Relaxed structures from a DFT study of As substituting for Si at the coincidence interface of C54 TiSi2(001) with Ta-terminated WC-type TaN(0001)

They can include metastable forms and reference structures, such as a clean host or a free molecule. Learned potentials proposed many of the starting structures, and made any amorphous part.

A periodic cell (AsN57Si83Ta76Ti42), relaxed in r2SCAN with the first 59 atoms held:
259
Lattice="11.873 4.1324 0 2.3153 12.3972 0 0.4343 0.3208 24.1686" pbc="T T T"
Si 9.677 5.184 0.043
Si 1.862 6.778 0.019
Si 11.534 9.243 0.044
Si 6.886 9.517 0.03
Si 9.254 13.651 0
Si 4.654 2.365 0.056
Si 4.646 5.151 0.074
Si 6.914 6.719 0.055
Si 11.966 6.687 0.053
Ti 7.105 4.066 0.214
Ti 4.449 7.797 0.209
Si 2.211 9.549 0.192
Ti 6.93 12.13 0.25
Si 11.642 14.684 0.176
Ti 2.358 3.856 0.275
Ti 9.185 8.05 0.252
Ti 11.47 12.011 0.262
Ti 2.332 12.211 0.251
Si 2.337 1.17 0.476
Si 9.191 10.695 0.472
N 4.454 2.196 20.539
N 1.575 2.393 20.547
N 8.96 4.377 20.502
N 6.085 4.59 20.497
N 3.201 4.788 20.518
N 10.556 6.762 20.51
N 7.686 6.989 20.485
N 4.837 7.207 20.481
N 1.982 7.398 20.511
N 12.201 9.172 20.499
N 9.325 9.377 20.541
N 6.466 9.595 20.469
N 3.54 9.807 20.475
N 8.063 11.978 20.526
N 5.159 12.203 20.525
N 12.563 14.166 20.527
N 9.671 14.342 20.477
N 14.159 16.542 20.509
N 10.945 11.767 20.552
Ta 7.452 3.585 21.884
Ta 4.952 8.907 21.865
Ta 6.556 11.261 21.943
Ta 8.157 13.649 21.947
Ta 4.6 3.892 22.011
Ta 1.677 4.059 21.974
Ta 11.893 5.793 21.985
Ta 8.993 6.063 21.969
Ta 6.201 6.26 21.992
Ta 3.402 6.442 21.974
Ta 10.73 8.451 21.969
Ta 7.803 8.623 21.984
Ta 2.095 9.028 22.011
Ta 12.369 10.837 21.98
Ta 3.634 11.432 21.972
Ta 11.091 13.462 21.982
Ta 12.641 15.888 22.016
Ta 2.965 1.464 22.104
Ta 9.436 11.041 22.095
Si 5.025 10.939 24.163
Ti 3.357 5.924 2.217
Ti 8.178 5.931 2.206
Si 8.244 3.187 2.3
Si 5.744 4.524 2.286
Si 10.537 4.511 2.309
Si 0.971 4.555 2.293
Si 5.791 7.329 2.285
Si 10.562 7.305 2.267
Si 3.29 8.663 2.298
Ti 5.718 10.055 2.284
Si 12.853 11.474 2.32
Ti 8.126 14.202 2.31
Ti 1.023 1.826 2.396
Si 3.481 3.16 2.387
Si 8.049 8.703 2.358
Ti 10.507 10.032 2.392
Si 3.418 11.457 2.381
Si 8.094 11.476 2.421
Si 5.757 12.791 2.427
Si 10.427 12.799 2.4
Ti 12.861 14.194 2.369
Si 8.105 4.554 4.423
Ti 5.757 5.923 4.441
Ti 10.528 5.927 4.435
Si 3.41 7.294 4.429
Si 8.176 7.301 4.417
Si 5.691 8.647 4.425
Si 1 0.403 4.482
Ti 3.406 1.805 4.525
Si 1.059 3.222 4.505
Si 5.823 3.21 4.474
Si 3.346 4.555 4.457
Si 10.467 8.631 4.485
Ti 3.354 10.036 4.462
Ti 8.103 10.051 4.492
Ti 12.87 10.057 4.464
Si 5.753 11.416 4.479
Si 10.502 11.446 4.491
Si 8.068 12.835 4.506
Si 12.837 12.799 4.471
Ti 10.471 14.225 4.474
Si 12.876 15.584 4.476
Ti 6.929 7.981 6.544
Si 2.157 2.493 6.649
Si 6.922 2.484 6.632
Ti 4.571 3.858 6.622
Ti 9.335 3.871 6.587
Si 2.224 5.235 6.631
Si 6.982 5.242 6.597
Si 11.747 5.288 6.583
Si 4.507 6.578 6.592
Si 9.276 6.573 6.562
Ti 2.178 7.963 6.584
Ti 11.683 7.996 6.634
Si 4.583 9.343 6.562
Si 9.337 9.381 6.586
Si 2.147 10.731 6.58
Si 11.65 10.729 6.595
Si 6.897 10.76 6.59
Ti 4.548 12.131 6.576
Ti 9.295 12.145 6.606
Si 6.958 13.53 6.641
Si 11.689 13.486 6.556
Si 6.905 9.386 8.646
Si 4.567 10.701 8.643
Si 11.709 14.806 8.643
Si 2.29 1.086 8.709
Si 9.4 5.269 8.745
Si 6.859 6.623 8.686
Ti 9.326 7.962 8.674
Si 2.236 9.377 8.689
Si 9.234 10.723 8.685
Ti 11.667 12.134 8.704
Ti 14.015 16.28 8.682
Si 4.564 2.462 8.792
Ti 6.978 3.876 8.826
Si 4.596 5.271 8.761
Si 2.091 6.604 8.759
Si 11.658 6.611 8.801
Ti 4.527 7.98 8.765
Si 11.667 9.418 8.762
Ti 6.933 12.122 8.779
Si 9.367 13.508 8.767
Ti 2.167 3.864 8.86
Si 7.996 8.589 10.596
Si 3.466 11.477 10.597
Ti 1.188 1.794 10.816
Ti 8.001 5.938 10.809
Ti 10.266 9.914 10.822
Ti 5.743 10.051 10.821
Ti 12.96 14.297 10.798
Ti 3.243 5.732 10.852
Si 12.893 11.626 10.884
Si 10.435 12.549 10.93
Ti 8.233 14.392 10.862
Si 3.463 3.086 11.002
As 8.37 3.151 10.97
Si 10.858 4.62 11.049
Si 5.682 4.663 10.995
Si 10.337 7.165 11.031
Si 5.675 7.433 11.031
Si 5.763 12.68 11.031
Si 3.398 8.566 11.058
Si 12.539 8.829 11.062
Si 8.056 11.574 11.085
Ta 7.823 8.653 13.144
Ta 3.668 11.476 13.138
Ta 2.992 1.504 13.241
Ta 6.191 6.228 13.247
Ta 12.356 10.759 13.228
Ta 11.024 13.478 13.239
Ta 7.388 3.665 13.279
Ta 4.594 3.864 13.252
Ta 1.788 4.048 13.274
Ta 11.945 5.808 13.284
Ta 9.123 6.071 13.273
Ta 10.754 8.443 13.267
Ta 4.938 8.87 13.289
Ta 2.012 9.046 13.252
Ta 9.473 11.065 13.267
Ta 6.54 11.256 13.301
Ta 12.598 15.806 13.262
Ta 3.341 6.511 13.37
Ta 8.156 13.586 13.365
N 1.591 2.398 14.736
N 8.946 4.376 14.734
N 7.712 6.987 14.694
N 12.243 9.136 14.737
N 9.333 9.376 14.693
N 6.449 9.586 14.712
N 3.545 9.815 14.705
N 10.95 11.772 14.717
N 5.156 12.205 14.708
N 12.548 14.15 14.73
N 9.661 14.377 14.746
N 14.148 16.533 14.697
N 4.472 2.196 14.753
N 6.073 4.594 14.751
N 3.224 4.812 14.761
N 10.59 6.781 14.751
N 4.853 7.203 14.76
N 1.927 7.414 14.755
N 8.059 11.947 14.772
Ta 7.83 8.648 16.143
Ta 3.666 11.475 16.143
Ta 2.968 1.464 16.176
Ta 7.468 3.644 16.172
Ta 4.586 3.858 16.185
Ta 1.713 4.071 16.181
Ta 11.963 5.816 16.171
Ta 9.085 6.042 16.165
Ta 6.212 6.262 16.168
Ta 3.328 6.473 16.189
Ta 10.708 8.43 16.17
Ta 4.943 8.87 16.162
Ta 2.057 9.084 16.166
Ta 12.32 10.821 16.172
Ta 9.442 11.032 16.176
Ta 6.554 11.253 16.172
Ta 11.051 13.427 16.17
Ta 8.168 13.642 16.192
Ta 12.659 15.824 16.164
N 4.464 2.189 17.637
N 1.589 2.405 17.634
N 8.969 4.369 17.615
N 6.087 4.586 17.621
N 3.207 4.799 17.633
N 10.584 6.763 17.622
N 7.707 6.985 17.612
N 4.829 7.199 17.616
N 1.943 7.415 17.626
N 12.204 9.153 17.626
N 9.323 9.373 17.62
N 6.446 9.59 17.608
N 3.554 9.813 17.606
N 10.939 11.76 17.626
N 8.058 11.974 17.63
N 5.165 12.201 17.62
N 12.551 14.156 17.62
N 9.671 14.367 17.625
N 14.161 16.546 17.615
Ta 4.942 8.868 19.046
Ta 2.964 1.466 19.099
Ta 7.468 3.639 19.059
Ta 4.584 3.855 19.083
Ta 1.704 4.074 19.084
Ta 11.957 5.818 19.078
Ta 9.083 6.038 19.066
Ta 6.203 6.254 19.061
Ta 3.328 6.465 19.074
Ta 10.7 8.433 19.076
Ta 7.827 8.654 19.059
Ta 2.06 9.083 19.071
Ta 12.322 10.821 19.079
Ta 9.444 11.038 19.096
Ta 6.556 11.259 19.067
Ta 3.669 11.477 19.063
Ta 11.055 13.424 19.076
Ta 8.168 13.642 19.077
Ta 12.663 15.821 19.073

A periodic cell (AsN57Si83Ta76Ti42), relaxed in r2SCAN with the first 59 atoms held:
259
Lattice="11.873 4.1324 0 2.3153 12.3972 0 0.4343 0.3208 24.1686" pbc="T T T"
Si 9.677 5.184 0.043
Si 1.862 6.778 0.019
Si 11.534 9.243 0.044
Si 6.886 9.517 0.03
Si 9.254 13.651 0
Si 4.654 2.365 0.056
Si 4.646 5.151 0.074
Si 6.914 6.719 0.055
Si 11.966 6.687 0.053
Ti 7.105 4.066 0.214
Ti 4.449 7.797 0.209
Si 2.211 9.549 0.192
Ti 6.93 12.13 0.25
Si 11.642 14.684 0.176
Ti 2.358 3.856 0.275
Ti 9.185 8.05 0.252
Ti 11.47 12.011 0.262
Ti 2.332 12.211 0.251
Si 2.337 1.17 0.476
Si 9.191 10.695 0.472
N 4.454 2.196 20.539
N 1.575 2.393 20.547
N 8.96 4.377 20.502
N 6.085 4.59 20.497
N 3.201 4.788 20.518
N 10.556 6.762 20.51
N 7.686 6.989 20.485
N 4.837 7.207 20.481
N 1.982 7.398 20.511
N 12.201 9.172 20.499
N 9.325 9.377 20.541
N 6.466 9.595 20.469
N 3.54 9.807 20.475
N 8.063 11.978 20.526
N 5.159 12.203 20.525
N 12.563 14.166 20.527
N 9.671 14.342 20.477
N 14.159 16.542 20.509
N 10.945 11.767 20.552
Ta 7.452 3.585 21.884
Ta 4.952 8.907 21.865
Ta 6.556 11.261 21.943
Ta 8.157 13.649 21.947
Ta 4.6 3.892 22.011
Ta 1.677 4.059 21.974
Ta 11.893 5.793 21.985
Ta 8.993 6.063 21.969
Ta 6.201 6.26 21.992
Ta 3.402 6.442 21.974
Ta 10.73 8.451 21.969
Ta 7.803 8.623 21.984
Ta 2.095 9.028 22.011
Ta 12.369 10.837 21.98
Ta 3.634 11.432 21.972
Ta 11.091 13.462 21.982
Ta 12.641 15.888 22.016
Ta 2.965 1.464 22.104
Ta 9.436 11.041 22.095
Si 5.025 10.939 24.163
Ti 3.36 5.926 2.218
Ti 8.182 5.934 2.21
Si 8.249 3.188 2.302
Si 5.749 4.528 2.289
Si 10.541 4.513 2.31
Si 0.974 4.558 2.294
Si 5.796 7.33 2.287
Si 10.566 7.306 2.264
Si 3.293 8.663 2.298
Ti 5.723 10.054 2.283
Si 12.858 11.481 2.322
Ti 8.132 14.206 2.31
Ti 1.027 1.829 2.395
Si 3.487 3.163 2.386
Si 8.053 8.703 2.361
Ti 10.511 10.036 2.392
Si 3.422 11.46 2.378
Si 8.098 11.478 2.423
Si 5.766 12.801 2.424
Si 10.433 12.803 2.403
Ti 12.867 14.197 2.37
Si 8.126 4.553 4.427
Ti 5.77 5.924 4.447
Ti 10.54 5.93 4.436
Si 3.424 7.297 4.43
Si 8.189 7.3 4.427
Si 5.702 8.646 4.431
Si 1.011 0.408 4.48
Ti 3.418 1.811 4.525
Si 1.072 3.225 4.503
Si 5.836 3.214 4.473
Si 3.36 4.557 4.459
Si 10.481 8.629 4.48
Ti 3.363 10.038 4.459
Ti 8.115 10.051 4.494
Ti 12.884 10.06 4.464
Si 5.744 11.426 4.457
Si 10.515 11.45 4.493
Si 8.078 12.839 4.506
Si 12.84 12.807 4.479
Ti 10.484 14.226 4.482
Si 12.885 15.59 4.477
Si 6.896 10.827 6.537
Si 2.17 2.5 6.648
Si 6.935 2.494 6.636
Ti 4.586 3.865 6.623
Ti 9.356 3.869 6.604
Si 2.241 5.238 6.633
Si 7.008 5.221 6.593
Si 11.762 5.29 6.58
Si 4.523 6.583 6.599
Si 9.294 6.568 6.567
Ti 2.19 7.963 6.584
Ti 6.946 7.989 6.566
Ti 11.699 7.999 6.631
Si 4.587 9.357 6.556
Si 9.386 9.394 6.574
Si 2.157 10.735 6.574
Si 11.67 10.737 6.594
Ti 4.564 12.141 6.574
Ti 9.309 12.155 6.606
Si 11.707 13.517 6.585
Si 6.979 13.555 6.647
Si 4.501 10.736 8.649
Si 2.31 1.099 8.711
Si 6.871 6.534 8.67
Ti 9.339 7.967 8.674
Si 2.238 9.376 8.674
As 6.968 9.392 8.68
Si 9.321 10.763 8.675
Ti 11.705 12.136 8.701
Si 11.683 14.849 8.745
Ti 14.042 16.283 8.676
Si 4.575 2.471 8.799
Ti 7.006 3.861 8.848
Si 9.399 5.226 8.788
Si 4.617 5.265 8.772
Si 2.128 6.602 8.765
Si 11.681 6.616 8.787
Ti 4.574 7.998 8.768
Si 11.698 9.42 8.764
Ti 6.957 12.119 8.778
Si 9.392 13.531 8.771
Ti 2.187 3.866 8.863
Si 3.456 11.51 10.618
Si 8.117 8.553 10.667
Ti 1.176 1.783 10.812
Ti 8.015 5.966 10.803
Ti 10.307 9.961 10.819
Ti 5.759 10.057 10.814
Ti 13.023 14.268 10.81
Ti 3.284 5.727 10.859
Si 12.915 11.608 10.886
Si 10.473 12.634 10.885
Ti 8.252 14.399 10.863
Si 3.462 3.079 11.006
Si 8.493 3.107 11.022
Si 5.737 4.646 11.014
Si 10.78 4.613 11.017
Si 10.397 7.154 11.019
Si 5.698 7.434 11.044
Si 5.773 12.686 11.023
Si 3.414 8.558 11.059
Si 12.567 8.838 11.061
Si 8.089 11.626 11.099
Ta 3.668 11.469 13.145
Ta 2.984 1.501 13.241
Ta 7.813 8.651 13.168
Ta 12.353 10.764 13.235
Ta 11.027 13.495 13.223
Ta 7.378 3.669 13.268
Ta 4.585 3.866 13.252
Ta 1.783 4.045 13.277
Ta 11.933 5.801 13.275
Ta 9.111 6.062 13.266
Ta 6.185 6.227 13.253
Ta 10.748 8.445 13.26
Ta 4.94 8.87 13.291
Ta 2.021 9.038 13.261
Ta 9.477 11.071 13.268
Ta 6.539 11.257 13.3
Ta 12.593 15.798 13.252
Ta 3.334 6.51 13.373
Ta 8.149 13.588 13.36
N 1.585 2.395 14.734
N 8.942 4.371 14.724
N 10.585 6.78 14.744
N 7.709 6.985 14.698
N 12.237 9.134 14.736
N 9.328 9.377 14.695
N 6.444 9.59 14.719
N 3.545 9.813 14.711
N 10.949 11.772 14.717
N 5.155 12.204 14.71
N 12.546 14.149 14.726
N 9.66 14.379 14.736
N 14.147 16.532 14.696
N 4.467 2.196 14.751
N 6.068 4.593 14.751
N 3.218 4.812 14.763
N 4.848 7.202 14.763
N 1.923 7.413 14.762
N 8.057 11.951 14.769
Ta 7.828 8.648 16.147
Ta 3.664 11.475 16.145
Ta 2.966 1.464 16.176
Ta 7.466 3.643 16.167
Ta 4.583 3.857 16.184
Ta 1.709 4.07 16.181
Ta 11.96 5.815 16.168
Ta 9.083 6.041 16.161
Ta 6.209 6.26 16.17
Ta 3.325 6.472 16.191
Ta 10.705 8.429 16.168
Ta 4.941 8.869 16.165
Ta 2.054 9.084 16.169
Ta 12.317 10.82 16.173
Ta 9.44 11.033 16.175
Ta 6.552 11.254 16.173
Ta 11.049 13.427 16.166
Ta 8.166 13.643 16.189
Ta 12.657 15.823 16.16
N 4.463 2.189 17.636
N 1.587 2.404 17.633
N 8.967 4.369 17.613
N 6.085 4.585 17.62
N 3.205 4.798 17.633
N 10.582 6.762 17.62
N 7.706 6.984 17.612
N 4.827 7.199 17.617
N 1.941 7.415 17.627
N 12.201 9.153 17.626
N 9.322 9.374 17.62
N 6.445 9.591 17.609
N 3.553 9.813 17.607
N 10.937 11.761 17.625
N 8.057 11.975 17.629
N 5.164 12.201 17.62
N 12.549 14.156 17.619
N 9.669 14.368 17.622
N 14.159 16.546 17.613
Ta 4.942 8.868 19.047
Ta 2.963 1.466 19.099
Ta 7.467 3.639 19.057
Ta 4.583 3.855 19.082
Ta 1.703 4.074 19.084
Ta 11.955 5.818 19.078
Ta 9.082 6.038 19.065
Ta 6.202 6.253 19.061
Ta 3.327 6.465 19.075
Ta 10.699 8.432 19.075
Ta 7.826 8.654 19.06
Ta 2.058 9.083 19.072
Ta 12.321 10.821 19.079
Ta 9.443 11.038 19.096
Ta 6.556 11.26 19.067
Ta 3.668 11.477 19.063
Ta 11.054 13.424 19.075
Ta 8.167 13.642 19.076
Ta 12.662 15.821 19.072

A periodic cell (AsN57Si83Ta76Ti42), relaxed in r2SCAN with the first 59 atoms held:
259
Lattice="11.873 4.1324 0 2.3153 12.3972 0 0.4343 0.3208 24.1686" pbc="T T T"
Si 9.677 5.184 0.043
Si 1.862 6.778 0.019
Si 11.534 9.243 0.044
Si 6.886 9.517 0.03
Si 9.254 13.651 0
Si 4.654 2.365 0.056
Si 4.646 5.151 0.074
Si 6.914 6.719 0.055
Si 11.966 6.687 0.053
Ti 7.105 4.066 0.214
Ti 4.449 7.797 0.209
Si 2.211 9.549 0.192
Ti 6.93 12.13 0.25
Si 11.642 14.684 0.176
Ti 2.358 3.856 0.275
Ti 9.185 8.05 0.252
Ti 11.47 12.011 0.262
Ti 2.332 12.211 0.251
Si 2.337 1.17 0.476
Si 9.191 10.695 0.472
N 4.454 2.196 20.539
N 1.575 2.393 20.547
N 8.96 4.377 20.502
N 6.085 4.59 20.497
N 3.201 4.788 20.518
N 10.556 6.762 20.51
N 7.686 6.989 20.485
N 4.837 7.207 20.481
N 1.982 7.398 20.511
N 12.201 9.172 20.499
N 9.325 9.377 20.541
N 6.466 9.595 20.469
N 3.54 9.807 20.475
N 8.063 11.978 20.526
N 5.159 12.203 20.525
N 12.563 14.166 20.527
N 9.671 14.342 20.477
N 14.159 16.542 20.509
N 10.945 11.767 20.552
Ta 7.452 3.585 21.884
Ta 4.952 8.907 21.865
Ta 6.556 11.261 21.943
Ta 8.157 13.649 21.947
Ta 4.6 3.892 22.011
Ta 1.677 4.059 21.974
Ta 11.893 5.793 21.985
Ta 8.993 6.063 21.969
Ta 6.201 6.26 21.992
Ta 3.402 6.442 21.974
Ta 10.73 8.451 21.969
Ta 7.803 8.623 21.984
Ta 2.095 9.028 22.011
Ta 12.369 10.837 21.98
Ta 3.634 11.432 21.972
Ta 11.091 13.462 21.982
Ta 12.641 15.888 22.016
Ta 2.965 1.464 22.104
Ta 9.436 11.041 22.095
Si 5.025 10.939 24.163
Ti 3.342 5.921 2.217
Ti 8.165 5.922 2.2
Si 8.227 3.175 2.297
Si 0.958 4.548 2.294
Si 5.73 4.518 2.273
Si 10.52 4.498 2.307
Si 5.777 7.332 2.282
Si 10.547 7.296 2.267
Si 3.273 8.66 2.295
Si 8.033 8.699 2.349
Ti 5.7 10.051 2.283
Si 12.842 11.47 2.329
Ti 8.105 14.193 2.304
Ti 1.008 1.814 2.399
Si 3.46 3.148 2.393
Ti 10.496 10.021 2.39
Si 3.399 11.448 2.392
Si 8.078 11.464 2.422
Si 5.741 12.78 2.429
Si 10.405 12.788 2.382
Ti 12.843 14.182 2.374
Si 5.773 3.209 4.446
Si 8.076 4.541 4.408
Ti 5.711 5.923 4.416
Ti 10.5 5.916 4.43
Si 3.355 7.296 4.432
Si 8.139 7.29 4.395
Si 5.628 8.649 4.418
Si 0.968 0.387 4.493
Ti 3.371 1.793 4.531
Si 1.026 3.213 4.504
Si 3.31 4.548 4.459
Si 10.437 8.624 4.481
Ti 3.304 10.026 4.471
Ti 8.063 10.043 4.49
Ti 12.83 10.049 4.474
Si 5.702 11.412 4.49
Si 10.48 11.438 4.481
Si 8.026 12.827 4.497
Si 12.784 12.787 4.493
Ti 10.445 14.204 4.457
Si 12.838 15.584 4.484
Si 6.884 2.474 6.548
Si 6.925 5.252 6.535
Si 9.238 6.566 6.532
Ti 6.888 7.988 6.502
Si 2.107 2.467 6.646
Ti 4.535 3.824 6.631
Ti 9.263 3.845 6.609
Si 2.185 5.216 6.618
Si 11.693 5.248 6.597
Si 4.465 6.587 6.569
Ti 2.133 7.971 6.615
Ti 11.636 7.97 6.63
Si 4.536 9.377 6.593
Si 9.295 9.371 6.573
Si 11.597 10.738 6.623
Si 6.844 10.765 6.589
Ti 4.492 12.117 6.616
Ti 9.248 12.107 6.571
Si 11.625 13.519 6.625
Si 13.946 14.85 6.593
Si 6.904 13.491 6.677
Si 6.814 6.63 8.601
Ti 9.271 7.945 8.636
Si 6.798 9.379 8.591
Si 9.211 13.514 8.574
Si 2.181 1.106 8.738
Ti 6.91 3.907 8.664
Si 4.587 5.264 8.709
Si 2.15 9.415 8.723
Si 4.419 10.71 8.721
Si 9.198 10.718 8.706
Ti 13.923 16.243 8.715
Ti 2.151 3.837 8.84
Si 9.277 5.276 8.752
Si 2.055 6.548 8.756
Si 11.558 6.545 8.764
Ti 4.468 7.977 8.768
Si 11.645 9.383 8.755
Ti 6.818 12.073 8.844
Ti 11.591 12.142 8.797
Si 11.488 14.884 8.799
Si 4.597 2.411 8.902
Si 7.913 8.625 10.524
Ti 1.052 1.996 10.819
Ti 3.409 5.712 10.816
Ti 7.875 6.106 10.777
Ti 10.232 9.813 10.81
Ti 5.69 9.948 10.812
Ti 12.785 14.162 10.837
Ti 9.596 14.545 10.79
Si 13.175 11.533 10.912
Si 4.987 12.351 10.928
Si 3.315 3.175 11.048
Si 5.855 4.445 11.021
Si 10.291 7.131 11.023
Si 5.609 7.405 11.028
Si 12.595 8.859 11.038
Si 7.116 13.495 11.033
Si 9.094 3.983 11.068
Si 3.412 8.578 11.096
Si 8.03 11.057 11.053
Si 10.833 12.213 11.226
As 14.057 16.367 11.23
Ta 7.835 8.652 13.118
Ta 3.026 1.499 13.175
Ta 7.485 3.675 13.242
Ta 9.114 6.016 13.24
Ta 6.188 6.225 13.23
Ta 12.318 10.778 13.23
Ta 3.72 11.459 13.207
Ta 4.593 3.889 13.259
Ta 1.778 4.038 13.287
Ta 11.948 5.774 13.308
Ta 3.309 6.52 13.335
Ta 10.771 8.402 13.254
Ta 4.944 8.859 13.289
Ta 2.026 9.047 13.301
Ta 9.477 11.054 13.276
Ta 6.567 11.287 13.253
Ta 8.24 13.663 13.295
Ta 11.067 13.476 13.36
Ta 12.67 15.781 13.355
N 4.491 2.196 14.72
N 1.604 2.39 14.719
N 6.098 4.589 14.732
N 3.233 4.812 14.749
N 10.597 6.768 14.742
N 7.722 6.985 14.669
N 4.845 7.196 14.74
N 12.239 9.135 14.734
N 9.339 9.367 14.681
N 6.463 9.602 14.679
N 3.564 9.81 14.731
N 8.072 11.984 14.735
N 5.178 12.207 14.706
N 8.977 4.365 14.758
N 1.925 7.411 14.769
N 10.956 11.761 14.752
N 12.571 14.147 14.798
N 9.684 14.397 14.766
N 14.185 16.524 14.756
Ta 7.837 8.648 16.126
Ta 2.984 1.466 16.159
Ta 7.478 3.648 16.174
Ta 4.599 3.858 16.174
Ta 1.723 4.069 16.176
Ta 11.977 5.814 16.178
Ta 9.095 6.042 16.16
Ta 6.221 6.26 16.154
Ta 3.335 6.47 16.183
Ta 10.711 8.427 16.164
Ta 4.957 8.866 16.159
Ta 2.071 9.078 16.192
Ta 12.325 10.814 16.182
Ta 9.447 11.033 16.175
Ta 6.569 11.258 16.154
Ta 3.689 11.472 16.161
Ta 11.059 13.427 16.206
Ta 8.177 13.649 16.18
Ta 12.676 15.824 16.203
N 4.472 2.191 17.627
N 1.6 2.404 17.63
N 8.973 4.373 17.624
N 6.092 4.588 17.616
N 3.214 4.798 17.628
N 10.589 6.763 17.62
N 7.713 6.986 17.604
N 4.836 7.197 17.61
N 1.951 7.409 17.632
N 12.208 9.149 17.626
N 9.327 9.372 17.614
N 6.455 9.592 17.599
N 3.568 9.811 17.617
N 10.942 11.755 17.637
N 8.064 11.978 17.622
N 5.181 12.204 17.618
N 12.561 14.153 17.644
N 9.672 14.371 17.631
N 14.175 16.549 17.631
Ta 4.949 8.867 19.045
Ta 2.97 1.467 19.094
Ta 7.469 3.641 19.06
Ta 4.587 3.855 19.078
Ta 1.708 4.073 19.081
Ta 11.962 5.82 19.081
Ta 9.085 6.04 19.065
Ta 6.206 6.254 19.056
Ta 3.333 6.463 19.073
Ta 10.702 8.432 19.073
Ta 7.83 8.654 19.054
Ta 2.065 9.08 19.08
Ta 12.325 10.818 19.082
Ta 9.445 11.037 19.095
Ta 6.562 11.26 19.062
Ta 3.677 11.477 19.068
Ta 11.057 13.423 19.086
Ta 8.17 13.642 19.074
Ta 12.667 15.822 19.084
